Relaxed surfaces of Bi6TeO12 (R-3)

Miller indices refer to the conventional cell with roughly a = 10.4 Å, c = 9.5 Å. A slab's termination, or an adsorbate's site, needn't be the most stable one. Unless it was free, the lattice is the bulk crystal's, which may come from another functional.

A (11-20) slab with H added as an adsorbate (12 Bi, 1 H, 24 O and 2 Te atoms, net moment 1 μB), relaxed in RPBE with the first 24 atoms held:
39
Lattice="6.9843 0 0 -2.6282 8.5028 0 0 0 24.353" pbc="T T F"
Bi 3.207 5.525 6.145
O 2.002 3.122 6.389
Bi -0.02 3.647 6.849
O 4.051 7.408 6.772
O 1.317 5.844 7.019
O 6.339 1.59 7.335
Bi 3.31 1.816 7.507
O 4.322 4.417 7.561
O 1.85 0.239 7.944
Te 6.918 0.014 8.361
O 0.002 4.156 8.938
O 2.368 8.282 8.9
Bi 0.884 6.588 9.048
O 3.066 2.58 9.502
O -2.108 6.99 9.499
Bi 4.4 4.798 9.754
O 0.082 1.11 10.029
O 2.304 5.326 10.227
Bi 1.091 3.098 10.575
Bi 4.579 1.154 11.278
O 0.738 7.428 11.626
O 5.588 3.141 11.824
Bi -1.358 7.956 12.099
O 2.604 1.671 12.351
O 5.111 5.816 12.329
Bi 2.166 6.175 12.829
O 5.675 0.118 12.929
O 0.789 4.441 12.961
Te -1.243 4.199 13.475
O 3.784 4.053 14.014
Bi 2.307 2.49 14.318
O -1.299 8.324 14.341
O -0.587 2.596 14.558
O 1.677 6.886 14.881
Bi 5.765 0.595 15.013
O 3.694 1.155 15.438
O -0.966 5.483 15.574
H 5.074 5.481 15.819
Bi -0.039 7.571 15.863

A (11-20) slab with H added as an adsorbate (12 Bi, 1 H, 24 O and 2 Te atoms, net moment 1 μB), relaxed in RPBE with the first 24 atoms held:
39
Lattice="6.9843 0 0 -2.6282 8.5028 0 0 0 24.353" pbc="T T F"
Bi 3.207 5.525 6.145
O 2.002 3.122 6.389
Bi -0.02 3.647 6.849
O 4.051 7.408 6.772
O 1.317 5.844 7.019
O 6.339 1.59 7.335
Bi 3.31 1.816 7.507
O 4.322 4.417 7.561
O 1.85 0.239 7.944
Te 6.918 0.014 8.361
O 0.002 4.156 8.938
O 2.368 8.282 8.9
Bi 0.884 6.588 9.048
O 3.066 2.58 9.502
O -2.108 6.99 9.499
Bi 4.4 4.798 9.754
O 0.082 1.11 10.029
O 2.304 5.326 10.227
Bi 1.091 3.098 10.575
Bi 4.579 1.154 11.278
O 0.738 7.428 11.626
O 5.588 3.141 11.824
Bi -1.358 7.956 12.099
O 2.604 1.671 12.351
O 5.118 5.826 12.392
Bi 2.197 6.217 12.821
O 5.65 0.098 12.958
O 0.744 4.489 12.962
Te -1.121 4.263 13.532
O 3.53 4.128 14.243
O -1.217 8.351 14.333
Bi 2.16 2.228 14.395
O -0.532 2.572 14.606
O 1.737 6.892 14.879
Bi 5.685 0.582 15.07
H 3.694 4.489 15.135
O -0.977 5.386 15.237
O 3.684 1.16 15.537
Bi -0.119 7.244 15.808

A (11-20) slab (12 Bi, 24 O and 2 Te atoms), relaxed in RPBE with the first 24 atoms held:
38
Lattice="6.9843 0 0 -2.6282 8.5028 0 0 0 24.353" pbc="T T F"
Bi 3.207 5.525 6.145
O 2.002 3.122 6.389
Bi -0.02 3.647 6.849
O 4.051 7.408 6.772
O 1.317 5.844 7.019
O 6.339 1.59 7.335
Bi 3.31 1.816 7.507
O 4.322 4.417 7.561
O 1.85 0.239 7.944
Te 6.918 0.014 8.361
O 0.002 4.156 8.938
O 2.368 8.282 8.9
Bi 0.884 6.588 9.048
O 3.066 2.58 9.502
O -2.108 6.99 9.499
Bi 4.4 4.798 9.754
O 0.082 1.11 10.029
O 2.304 5.326 10.227
Bi 1.091 3.098 10.575
Bi 4.579 1.154 11.278
O 0.738 7.428 11.626
O 5.588 3.141 11.824
Bi -1.358 7.956 12.099
O 2.604 1.671 12.351
O 5.147 5.767 12.36
Bi 2.155 6.164 12.809
O 5.667 0.093 12.917
O 0.673 4.47 12.953
Te -1.251 4.236 13.493
O 3.822 4.005 13.91
Bi 2.353 2.426 14.349
O -1.27 8.351 14.294
O -0.664 2.662 14.517
O 1.716 6.91 14.835
Bi 5.687 0.608 15.005
O -1.012 5.345 15.082
O 3.669 1.134 15.474
Bi -0.17 7.228 15.713

A (0001) slab (24 Bi, 48 O and 4 Te atoms), relaxed in r2SCAN+rVV10:
76
Lattice="10.4098 0 0 5.2049 9.0152 0 0 0 25.9298" pbc="T T F"
O 8.835 0.468 7.251
O 1.193 1.129 7.251
O 5.587 7.417 7.251
O 9.175 4.458 7.792
O 12.371 5.717 7.792
O 9.683 7.856 7.792
Bi 11.305 3.928 7.933
Bi 8.159 6.275 7.933
Bi 11.765 7.827 7.933
Te 0 0 8.17
Bi 3.234 1.018 8.36
Bi 7.911 2.291 8.36
Bi 4.47 5.706 8.36
O 6.451 0.812 9.022
O 2.683 3.022 9.022
O 6.481 5.181 9.022
O 9.797 1.54 9.351
O 14.588 7.714 9.351
O 6.845 8.776 9.351
O 11.04 4.463 10.127
O 8.754 6.238 10.127
O 11.435 7.33 10.127
O 3.921 0.949 10.451
O 7.627 2.921 10.451
O 4.067 5.145 10.451
Bi 5.906 0.456 11.098
Bi 2.647 3.672 11.098
Bi 7.062 4.887 11.098
Te 10.41 6.01 11.256
Bi 9.629 2.18 11.554
Bi 14.117 7.249 11.554
Bi 7.483 8.601 11.554
O 8.507 0.41 11.88
O 1.307 1.443 11.88
O 5.801 7.162 11.88
O 9.216 4.92 12.272
O 11.95 5.521 12.272
O 10.063 7.589 12.272
O 5.552 1.426 13.658
O 3.664 3.494 13.658
O 6.399 4.095 13.658
O 9.813 1.853 14.05
O 14.308 7.572 14.05
O 7.108 8.605 14.05
Bi 8.132 0.414 14.376
Bi 1.498 1.766 14.376
Bi 5.985 6.835 14.376
Te 5.205 3.005 14.673
Bi 8.553 4.128 14.832
Bi 12.968 5.343 14.832
Bi 9.708 8.559 14.832
O 11.548 3.87 15.479
O 7.987 6.094 15.479
O 11.694 8.066 15.479
O 4.18 1.685 15.803
O 6.86 2.777 15.803
O 4.574 4.553 15.803
O 8.77 0.239 16.579
O 1.027 1.301 16.579
O 5.818 7.475 16.579
O 9.134 3.835 16.908
O 12.932 5.993 16.908
O 9.164 8.203 16.908
Bi 11.145 3.309 17.57
Bi 7.703 6.724 17.57
Bi 12.381 7.997 17.57
Te 0 0 17.759
Bi 3.85 1.189 17.997
Bi 7.456 2.74 17.997
Bi 4.309 5.087 17.997
O 5.932 1.16 18.137
O 3.243 3.298 18.137
O 6.44 4.557 18.137
O 10.028 1.598 18.679
O 14.422 7.886 18.679
O 6.779 8.547 18.679

A (0001) slab (36 Bi, 72 O and 6 Te atoms), relaxed in r2SCAN+rVV10:
114
Lattice="10.4098 0 0 5.2049 9.0152 0 0 0 32.1412" pbc="T T F"
O 8.835 0.491 7.327
O 1.213 1.118 7.327
O 5.567 7.406 7.327
O 9.14 4.535 7.842
O 12.322 5.648 7.842
O 9.767 7.847 7.842
Bi 11.229 3.925 8.106
Bi 8.194 6.343 8.106
Bi 11.806 7.763 8.106
Te 0 0 8.244
Bi 3.236 1.071 8.438
Bi 7.865 2.267 8.438
Bi 4.514 5.677 8.438
O 6.326 0.872 8.964
O 2.797 3.101 8.964
O 6.492 5.043 8.964
O 9.757 1.513 9.445
O 14.631 7.693 9.445
O 6.842 8.824 9.445
O 10.945 4.446 10.288
O 8.788 6.328 10.288
O 11.496 7.256 10.288
O 3.933 1.39 10.65
O 7.24 2.711 10.65
O 4.442 4.914 10.65
Bi 6.022 0.8 11.171
Bi 2.887 3.399 11.171
Bi 6.705 4.815 11.171
Te 10.41 6.01 11.35
Bi 9.645 2.186 11.631
Bi 14.104 7.26 11.631
Bi 7.481 8.584 11.631
O 8.497 0.363 11.932
O 1.271 1.475 11.932
O 5.847 7.177 11.932
O 9.319 4.836 12.444
O 11.972 5.653 12.444
O 9.938 7.542 12.444
O 5.643 1.455 13.438
O 3.643 3.401 13.438
O 6.329 4.159 13.438
O 9.762 1.813 14
O 14.369 7.548 14
O 7.099 8.67 14
Bi 8.135 0.428 14.448
Bi 1.508 1.757 14.448
Bi 5.972 6.831 14.448
Te 5.205 3.005 14.487
Bi 8.886 4.305 14.599
Bi 12.649 5.543 14.599
Bi 9.695 8.183 14.599
O 11.034 4.179 15.048
O 8.512 6.385 15.048
O 11.683 7.466 15.048
O 4.082 1.831 15.598
O 6.783 2.619 15.598
O 4.75 4.565 15.598
O 8.832 0.386 16.543
O 1.123 1.174 16.543
O 5.66 7.456 16.543
O 9.137 4.554 17.093
O 12.307 5.636 17.093
O 9.785 7.841 17.093
Bi 11.125 3.838 17.542
Bi 8.171 6.477 17.542
Bi 11.934 7.715 17.542
Te 0 0 17.654
Bi 3.697 1.248 17.694
Bi 7.48 2.577 17.694
Bi 4.438 5.189 17.694
O 5.853 1.193 18.142
O 3.311 3.35 18.142
O 6.451 4.473 18.142
O 9.972 1.55 18.703
O 14.491 7.861 18.703
O 6.767 8.619 18.703
O 10.882 4.478 19.697
O 8.847 6.367 19.697
O 11.5 7.185 19.697
O 3.934 1.53 20.209
O 7.118 2.642 20.209
O 4.563 4.843 20.209
Bi 5.97 0.819 20.51
Bi 2.929 3.436 20.51
Bi 6.716 4.761 20.51
Te 10.41 6.01 20.792
Bi 9.592 2.205 20.97
Bi 14.114 7.205 20.97
Bi 7.523 8.621 20.97
O 8.375 0.294 21.492
O 1.272 1.615 21.492
O 5.967 7.106 21.492
O 9.323 4.765 21.854
O 12.032 5.692 21.854
O 9.874 7.574 21.854
O 5.857 1.492 22.696
O 3.568 3.197 22.696
O 6.189 4.327 22.696
O 9.288 2.133 23.177
O 14.328 6.977 23.177
O 7.613 8.92 23.177
Bi 7.75 0.738 23.703
Bi 1.969 1.934 23.703
Bi 5.896 6.343 23.703
Te 5.205 3.005 23.897
Bi 9.014 4.258 24.035
Bi 12.626 5.677 24.035
Bi 9.59 8.095 24.035
O 11.053 4.173 24.299
O 8.497 6.372 24.299
O 11.679 7.486 24.299
O 3.992 1.887 24.814
O 6.779 2.514 24.814
O 4.843 4.614 24.814

A (01-12) slab (18 Bi, 36 O and 3 Te atoms), relaxed in r2SCAN+rVV10:
57
Lattice="6.7651 0 0 0 10.4098 0 0 0 26.4548" pbc="T T F"
O 5.077 9.545 7.517
O 1.789 4.266 7.609
Bi 0.55 9.914 7.55
Bi 0.067 3.171 7.97
O 4.24 1.761 8.177
O 0.695 7.985 8.194
O 5.404 4.611 8.49
Bi 5.406 6.939 8.577
O 2.497 9.996 8.83
Te 4.349 0.105 9.016
Bi 3.219 3.956 9.165
O 3.312 6.17 9.246
O 6.411 0.435 9.298
O 0.806 3.239 9.977
O 4.619 8.726 9.972
Bi 1.982 7.605 10.074
O 6.73 6.469 10.304
O 3.959 0.856 10.721
Bi 1.031 0.918 11.04
Bi 6.348 4.448 11.379
O 3.601 4.144 11.732
O 0.418 9.333 11.737
O 2.887 6.823 12.148
Bi 5.345 8.156 12.062
O 6.341 2.089 12.188
Bi 4.27 1.507 12.787
O 1.089 4.772 12.91
O 4.258 9.675 13.109
Te 3.033 5.205 13.227
O 1.809 0.735 13.345
O 4.977 5.638 13.545
Bi 1.797 8.903 13.668
O 3.18 3.587 14.307
O 6.491 8.321 14.267
Bi 0.722 2.254 14.393
O 5.649 1.076 14.718
O 2.465 6.265 14.723
Bi 6.484 5.961 15.076
Bi 5.036 9.492 15.415
O 2.107 9.554 15.734
O 6.102 3.941 16.151
Bi 4.085 2.804 16.381
O 1.448 1.684 16.483
O 5.26 7.17 16.478
O 2.755 4.24 17.209
O 6.42 9.975 17.157
Bi 2.848 6.453 17.29
Te 1.718 10.305 17.439
O 3.569 0.414 17.625
Bi 0.66 3.471 17.878
O 0.663 5.798 17.965
O 5.371 2.425 18.26
O 1.827 8.649 18.277
Bi 6 7.239 18.485
O 4.278 6.144 18.846
Bi 5.517 0.496 18.904
O 0.99 0.865 18.938

A (21-34) slab (36 Bi, 72 O and 6 Te atoms), relaxed in r2SCAN+rVV10 with the first 38 atoms held:
114
Lattice="6.7651 0 0 2.4879 22.4047 0 0 0 25.0228" pbc="T T F"
O 4.126 8.491 11.076
O 2.405 6.288 11.157
O 6.817 17.245 11.243
O 8.746 19.978 11.257
O 4.981 13.47 11.426
Bi 6.41 0.229 11.464
Bi 1.934 3.463 11.477
Te 4.277 6.615 11.55
O 1.73 10.872 11.538
Bi 4.349 16.254 11.458
O 6.824 2.359 11.562
Bi 6.621 9.768 11.622
Bi 2.145 13.002 11.636
Bi 6.693 19.382 11.642
O 6.062 22.166 11.674
O 2.296 15.657 11.843
O 6.149 6.943 11.943
O 4.226 18.391 11.856
O 4.428 4.74 12.024
O 2.882 2.125 12.999
O 3.649 22.327 13.08
O 5.573 10.879 13.166
O 7.502 13.612 13.18
O 3.737 7.104 13.349
Bi 3.105 9.888 13.38
Bi 7.654 16.268 13.387
Bi 3.177 19.502 13.4
Te 3.033 0.25 13.473
Bi 5.377 3.402 13.545
O 7.252 4.506 13.461
O 8.068 18.398 13.485
Bi 0.901 6.636 13.558
Bi 5.449 13.016 13.565
O 4.818 15.8 13.597
O 1.052 9.292 13.766
O 2.982 12.025 13.779
O 4.905 0.577 13.866
O 5.672 20.779 13.947
O 6.388 20.546 6.71
O 1.768 1.11 7.716
Bi 4.36 6.515 7.66
O 6.605 7.435 7.662
Bi 6.719 0.017 7.848
Bi 2.241 3.481 7.778
O 4.391 3.784 7.822
O 1.658 10.693 7.845
O 5.979 12.7 7.794
Bi 1.499 12.869 7.818
Bi 4.115 16.125 7.756
O 2.296 15.062 7.905
O 4.97 18.377 7.869
Te 6.68 19.264 7.943
O 3.918 8.523 8.05
Bi 6.547 9.537 7.999
O 7.506 17.575 7.967
O 2.365 5.768 8.127
O 8.487 20.02 8.337
O 5.55 1.163 9.188
O 3.513 12.639 9.244
O 5.24 14.945 9.194
O 0.636 3.996 9.256
Bi 3.103 0.287 9.365
Bi 0.818 6.469 9.445
Bi 3.057 9.834 9.459
O 3.136 17.069 9.484
O 1.069 8.807 9.615
Te 5.362 12.977 9.57
Bi 7.854 16.079 9.572
O 6.098 19.978 9.599
Bi 5.335 3.397 9.689
O 4.872 6.044 9.739
Bi 3.394 19.375 9.664
O 3.484 21.918 9.734
O 2.877 2.413 9.799
O 7.391 13.298 9.86
O 5.686 11.097 9.988
O 4.112 18.172 15.034
O 4.433 4.453 15.224
O 2.407 15.972 15.163
O 2.438 0.822 15.284
Bi 1.976 3.468 15.333
O 6.315 7.352 15.289
O 3.7 9.292 15.424
Bi 6.404 9.895 15.358
O 8.73 20.463 15.408
O 6.663 12.201 15.539
Bi 1.944 13.191 15.451
Te 4.436 16.293 15.453
Bi 6.492 0.396 15.578
Bi 6.741 19.435 15.563
Bi 4.207 6.578 15.658
O 6.675 2.869 15.767
O 1.76 5.702 15.835
O 4.558 14.325 15.829
O 6.285 16.63 15.779
O 1.312 9.25 16.686
O 4.945 1.098 16.895
Bi 3.251 19.733 17.024
O 5.881 20.747 16.973
Te 3.119 10.006 17.079
O 2.292 11.695 17.056
O 7.502 14.208 17.118
O 2.92 3.081 17.201
Bi 5.069 3.384 17.245
Bi 7.357 6.848 17.175
O 4.828 10.893 17.154
Bi 8.3 16.401 17.205
O 3.819 16.57 17.229
O 8.14 18.577 17.178
O 5.542 5.755 17.307
Bi 5.683 13.144 17.267
Bi 2.95 0.35 17.363
O 3.193 21.835 17.361
O 3.41 8.724 18.313

A (11-23) slab (24 Bi, 48 O and 4 Te atoms), relaxed in r2SCAN+rVV10 with the first 30 atoms held:
76
Lattice="6.7651 0 0 1.2439 16.1539 0 0 0 24.9392" pbc="T T F"
O 2.882 3.656 10.442
Bi 0.901 8.201 10.461
O 0.486 6.075 10.618
O 1.161 1.478 10.785
Bi 5.377 4.989 10.833
Te 3.033 1.85 11.136
Bi 1.934 14.865 11.439
O 4.905 2.222 11.487
O 6.824 13.779 11.654
O 3.184 0.044 11.83
Bi 6.41 11.653 11.811
O 6.258 8.992 11.922
O 3.574 11.213 12.075
O 4.329 6.276 12.234
Bi 4.206 8.445 12.375
Bi 1.861 5.318 12.564
O 1.738 7.487 12.706
O 2.493 2.549 12.864
O 6.574 4.771 13.017
Bi 6.422 2.11 13.128
O 2.882 13.719 13.109
O 7.252 16.138 13.285
O 1.161 11.541 13.452
Bi 5.377 15.051 13.5
Te 3.033 11.913 13.803
Bi 0.69 8.774 14.106
O 4.905 12.285 14.154
O 5.58 7.688 14.321
Bi 5.166 5.561 14.478
O 3.184 10.107 14.497
Bi 3.078 1.251 7.33
O 2.836 3.307 7.441
O 3.021 7.685 7.522
O 1.086 0.844 7.677
Bi 2.206 14.402 7.832
O 4.361 14.952 7.78
O 1.814 12.197 7.993
O 4.376 10.036 8.167
Bi 6.64 11.011 8.213
Bi 2.045 4.715 8.706
Te 4.344 8.146 8.657
O 6.242 8.394 8.73
O 6.969 3.732 8.992
Bi 6.528 1.683 9.129
O 4.513 6.351 9.326
O 5.463 12.396 9.32
O 7.512 15.228 9.265
O 3.584 1.1 9.431
Bi 3.16 11.453 9.616
Bi 5.347 14.641 9.668
O 2.988 13.755 9.866
O 0.841 10.758 10.133
O 3.568 8.736 10.282
O 2.498 5.027 14.657
O 5.225 3.005 14.806
O 3.079 0.008 15.073
Bi 2.907 2.31 15.323
Bi 1.964 15.276 15.271
O 2.482 12.663 15.508
O 0.603 1.367 15.619
O 1.553 7.412 15.613
O 6.564 14.688 15.674
Bi 6.304 12.08 15.81
O 5.863 10.031 15.947
O 6.59 5.368 16.21
Bi 4.022 9.048 16.234
Te 1.722 5.617 16.282
Bi 6.192 2.752 16.726
O 1.69 3.727 16.773
O 4.252 1.566 16.946
Bi 5.104 15.515 17.107
O 2.95 14.965 17.159
O 4.981 12.919 17.262
O 3.046 6.078 17.418
O 3.23 10.455 17.498
Bi 2.988 12.512 17.609

A (3-1-21) slab (24 Bi, 48 O and 4 Te atoms), relaxed in r2SCAN+rVV10:
76
Lattice="6.7651 0 0 -3.0333 13.4628 0 0 0 29.9364" pbc="T T F"
O -0.703 11.843 7.333
Bi 1.242 12.393 7.477
O 1.87 10.782 8.675
Bi -1.954 11.083 8.84
O 4.093 0.26 9
Bi 2.399 6.236 9.422
O 1.544 8.193 9.366
O -0.545 9.843 9.822
O 4.22 6.973 10.076
O -1.629 12.577 10.246
Te 1.34 9.839 10.267
O 3.512 4.355 10.553
Bi 5.533 4.985 10.673
O 3.208 9.897 10.802
Bi 3.243 0.013 10.899
O 1.285 5.852 11.152
O 1.151 11.568 11.233
Bi 4.692 8.45 11.625
O -0.697 3.306 11.934
O 0.809 9.017 11.923
Bi 2.146 3.6 12.03
O 5.58 0.637 12.432
O -1.249 6.182 12.407
Bi 3.609 12.168 12.403
O 3.634 2.364 13.039
Bi 1.192 7.086 12.999
O 3.269 7.717 13.115
O -1.242 12.906 13.152
Te 5.521 2.256 13.451
O 2.494 5.015 13.557
O -1.963 10.151 13.554
Bi 0.067 10.87 13.769
O 0.637 2.183 13.955
Bi 4.445 5.918 14.309
O 2.617 11.718 14.316
O 5.415 3.891 14.534
Bi 2.161 0.746 14.851
O 0.525 8.949 14.862
O 4.996 1.32 15.074
Bi 3.36 9.524 15.085
O 0.106 6.378 15.402
Bi 1.076 4.351 15.628
O -0.129 12.014 15.621
O 4.884 8.086 15.981
Bi 2.421 12.862 16.168
O 0.719 0.118 16.382
O 3.028 5.254 16.379
Te 0 8.013 16.485
O 2.252 2.553 16.821
O 3.73 10.826 16.784
Bi 4.33 3.183 16.938
O 1.888 7.905 16.898
O 0.005 4.088 17.529
O -0.059 9.632 17.505
Bi -1.122 11.564 17.534
Bi 3.375 6.669 17.907
O 4.712 1.252 18.013
O -0.546 6.963 18.002
Bi 0.83 1.819 18.311
O 1.337 12.164 18.703
O 4.237 4.417 18.784
Bi 2.278 10.256 19.037
O 2.313 0.372 19.135
Bi -0.011 5.285 19.264
O 2.009 5.915 19.384
Te 4.181 0.43 19.669
O 4.117 11.155 19.69
O 1.301 3.297 19.86
O 6.066 0.426 20.115
Bi 3.122 4.033 20.514
O 3.977 2.076 20.571
O 1.429 10.009 20.937
Bi -2.323 12.649 21.096
O 0.618 12.95 21.261
Bi 1.245 11.339 22.459
O 3.191 11.889 22.604

A (10-11) slab (12 Bi, 24 O and 2 Te atoms), relaxed in r2SCAN+rVV10:
38
Lattice="6.7651 0 0 -1.2439 6.6498 0 0 0 28.499" pbc="T T F"
Bi 2.407 3.25 7.392
O 3.242 1.414 7.604
O 0.537 2.821 8.068
O 3.052 4.041 9.226
Bi 3.202 0.141 9.277
O 1.184 0.22 9.755
Bi -0.123 1.923 9.843
O 3.618 1.692 10.688
O 1.216 3.048 11.087
Te 3.13 3.546 11.087
O 5.005 3.919 11.078
O 2.589 5.34 11.508
Bi -0.376 5.399 11.918
O 6.291 0.418 12.122
O 3.153 3.025 12.944
Bi 4.264 0.411 12.995
Bi 0.691 2.026 13.637
O -0.789 4.383 13.828
O 1.773 0.198 13.85
O 3.05 5.61 14.648
O 5.612 1.426 14.671
Bi 4.132 3.782 14.862
Bi 0.559 5.397 15.504
O 1.67 2.784 15.555
O 5.296 5.391 16.377
Bi 5.199 0.41 16.581
O 2.234 0.468 16.991
O -0.182 1.89 17.421
Te 1.693 2.263 17.412
O 3.607 2.76 17.412
O 1.204 4.117 17.811
Bi 4.946 3.885 18.656
O 3.638 5.588 18.744
Bi 1.621 5.668 19.222
O 1.771 1.768 19.273
O 4.285 2.988 20.431
O 1.58 4.395 20.895
Bi 2.416 2.558 21.107

A (32-51) slab (36 Bi, 72 O and 6 Te atoms), relaxed in r2SCAN+rVV10:
114
Lattice="6.7651 0 0 0.5454 21.3378 0 0 0 30.4007" pbc="T T F"
Bi 3.474 3.251 7.489
O 1.614 3.275 8.317
O 4.202 4.901 8.534
O 4.292 1.824 8.686
O 6.272 8.932 9.219
Bi 0.646 11.139 9.477
Bi 4.268 9.369 9.741
O 3.741 7.259 9.756
Bi 0.842 7.419 9.923
O 6.185 5.791 10.099
Bi 1.025 3.487 10.31
Te 4.296 5.524 10.324
O 5.585 11.297 10.452
O 2.371 5.142 10.649
O 1.757 9.789 10.616
O 1.507 12.761 10.558
Bi 4.369 1.703 10.786
O 4.772 3.782 11.074
O 2.363 2.04 11.18
O 3.772 16.894 11.198
Bi 4.888 19.051 11.367
Bi 1.739 17.319 11.646
O 1.191 15.219 11.689
O 4.301 9.268 11.843
Bi 5.097 15.331 11.876
O 0.508 7.689 11.98
O 3.602 13.771 12.013
O 4.366 6.131 12.156
Te 1.719 13.475 12.302
O 3.06 19.294 12.309
O 6.028 17.761 12.532
O 5.709 20.743 12.459
Bi 5.102 11.506 12.566
O 6.589 13.163 12.729
Bi 1.837 9.58 12.808
O 0.726 3.662 13.036
O 2.237 11.76 13.06
Bi 5.375 7.863 13.211
Bi 1.92 5.795 13.294
O 4.91 1.897 13.443
O 6.547 10.049 13.37
Bi 5.428 4.122 13.676
O 1.777 17.273 13.746
Bi 2.051 2.116 13.795
O 0.538 0.504 13.86
O 4.821 15.606 13.948
O 1.838 14.148 14.132
Te 5.44 0.187 14.195
O 6.806 6.102 14.422
O 3.006 7.494 14.417
Bi 2.6 19.579 14.418
O 2.991 4.403 14.535
O 4.101 21.192 14.645
Bi 6.112 17.641 14.724
O 6.522 19.822 14.971
Bi 2.866 15.909 15.109
O 5.068 11.684 15.192
O 4.032 18.091 15.209
Bi 6.234 13.866 15.291
O 2.578 9.952 15.43
Bi 2.988 12.133 15.676
O 4.999 8.582 15.755
O 5.563 4.033 15.865
O 5.548 0.943 15.984
O 1.749 2.335 15.978
Bi 6.5 10.196 15.983
Te 3.114 8.25 16.206
O 0.497 15.627 16.269
O 1.251 7.933 16.54
O 4.279 14.169 16.452
Bi 6.503 6.321 16.605
Bi 3.126 4.314 16.725
O 0.558 12.501 16.655
O 3.644 6.54 16.958
O 2.553 19.725 17.03
Bi 6.635 2.642 17.106
Bi 3.179 0.574 17.19
O 6.863 18.014 17.34
O 1.063 4.775 17.365
Bi 7.263 20.194 17.592
O 2.511 16.612 17.671
Bi 3.998 18.269 17.834
O 3.391 9.031 17.942
O 3.072 12.013 17.869
O 6.039 10.48 18.092
Te 0.616 16.299 18.098
O 4.188 2.306 18.244
O 1.281 0.748 18.421
O 5.498 16.004 18.387
Bi 4.003 14.443 18.525
O 4.799 20.506 18.558
O 1.144 14.556 18.711
Bi 0.596 12.456 18.755
Bi 4.212 10.723 19.034
O 6.191 6.396 19.221
O 5.328 12.88 19.202
O 3.782 4.655 19.326
Bi 4.185 6.734 19.615
O 6.184 3.295 19.752
O 0.828 17.014 19.843
O 0.577 19.985 19.785
O 3.515 18.477 19.949
Te 4.258 2.913 20.076
Bi 0.764 4.95 20.09
O 2.37 2.646 20.302
Bi 0.947 1.017 20.478
O 4.814 1.178 20.645
Bi 4.832 20.406 20.66
Bi 1.689 18.635 20.923
O 2.828 20.842 21.182
O 4.262 6.612 21.715
O 4.353 3.536 21.866
O 0.175 5.162 22.083
Bi 5.08 5.186 22.912

A (5-2-31) slab (36 Bi, 72 O and 6 Te atoms), relaxed in r2SCAN+rVV10:
114
Lattice="6.7651 0 0 -0.5454 21.3378 0 0 0 29.7364" pbc="T T F"
O 1.816 18.191 7.309
Bi 3.754 18.737 7.542
O 4.403 16.98 8.501
Bi 4.974 12.376 8.564
Bi 0.566 17.207 8.684
O 4.102 14.315 8.781
O 3.546 19.83 9.238
O 0.025 13.025 9.318
O 6.101 10.37 9.401
O 1.992 15.852 9.477
Bi 1.355 10.984 9.622
Te 3.873 15.797 9.926
O 3.847 11.742 10.212
O 0.873 18.478 10.298
Bi 2.389 4.447 10.543
O 5.737 15.787 10.474
O 1.895 9.121 10.604
Bi 4.76 9.34 10.725
O 1.575 6.408 10.762
Bi 0.473 14.246 11.083
O 3.663 17.361 11.136
Bi 2.705 19.292 11.082
O 4.227 5.032 11.308
O 3.497 2.37 11.383
O 3.344 14.727 11.438
O 1.315 11.899 11.517
Bi 5.521 2.931 11.59
O 6.242 7.992 11.557
Te 1.356 7.868 11.954
O 1.266 3.785 12.173
Bi 3.74 12.663 12.214
O 5.815 13.278 12.428
Bi 6.106 17.785 12.371
O 3.249 7.785 12.494
O 5.058 10.524 12.453
O 6.053 1.075 12.565
Bi 2.142 1.351 12.7
O 5.03 19.697 12.662
Bi 4.712 6.215 13.057
O 0.532 15.638 13.24
O 1.255 18.413 13.221
O 1.24 9.327 13.259
O 0.834 6.72 13.432
Bi 0.216 11.342 13.356
O 5.513 3.854 13.484
O 3.076 21.315 13.509
Bi 2.568 16.31 13.55
Te 4.966 21.145 13.911
Bi 1.188 4.66 14.19
O 5.096 17.061 14.198
O 2.451 2.512 14.425
O 3.274 5.277 14.435
Bi 3.584 9.606 14.416
O 3.028 14.263 14.364
O 0.085 21.001 14.393
O 2.603 11.649 14.511
Bi 5.854 14.778 14.651
Bi 1.61 19.46 15.085
O 5.406 1.252 15.225
Bi 4.425 3.295 15.32
O 4.735 7.624 15.302
O 5.558 10.389 15.311
O 0.613 13.238 15.343
O 4.435 19.976 15.372
Bi 0.056 8.241 15.546
O 2.368 17.177 15.539
Te 2.498 13.094 15.825
O 4.388 12.924 16.228
Bi 4.896 17.929 16.186
O 0.41 6.181 16.304
O 2.496 9.047 16.252
Bi 1.028 1.559 16.381
O 0.004 3.575 16.477
O 6.208 15.825 16.515
O 0.166 18.601 16.497
Bi 3.297 6.686 16.68
Bi 5.867 11.55 17.036
O 2.434 14.542 17.075
O 4.76 5.116 17.243
O 1.956 11.826 17.171
O 2.951 2.377 17.284
O 1.649 20.961 17.308
Bi 1.358 16.454 17.366
Bi 4.269 0.238 17.522
O -0.022 9.116 17.563
Te -0.112 5.033 17.782
Bi 2.488 9.97 18.147
O 6.694 1.002 18.219
O 1.767 4.909 18.179
O 4.12 19.512 18.299
O 3.782 7.869 18.429
O 4.513 10.531 18.353
O 3.8 16.878 18.6
Bi 4.758 14.947 18.655
Bi 0.225 19.993 18.653
Bi 3.249 3.561 19.011
O 6.434 6.493 18.975
O 6.114 3.78 19.132
Bi 5.62 8.454 19.193
O 1.726 18.452 19.263
O -0.174 15.761 19.438
O 4.162 1.159 19.525
Te 3.591 18.441 19.81
Bi 6.654 1.917 20.114
O 1.908 2.531 20.335
O 5.472 18.387 20.26
O 0.674 21.213 20.418
O 3.918 14.409 20.498
O 3.362 19.924 20.955
Bi 0.133 17.031 21.052
Bi 3.035 0.525 21.172
O 3.061 17.259 21.236
Bi 3.71 15.502 22.195
O 5.648 16.047 22.427
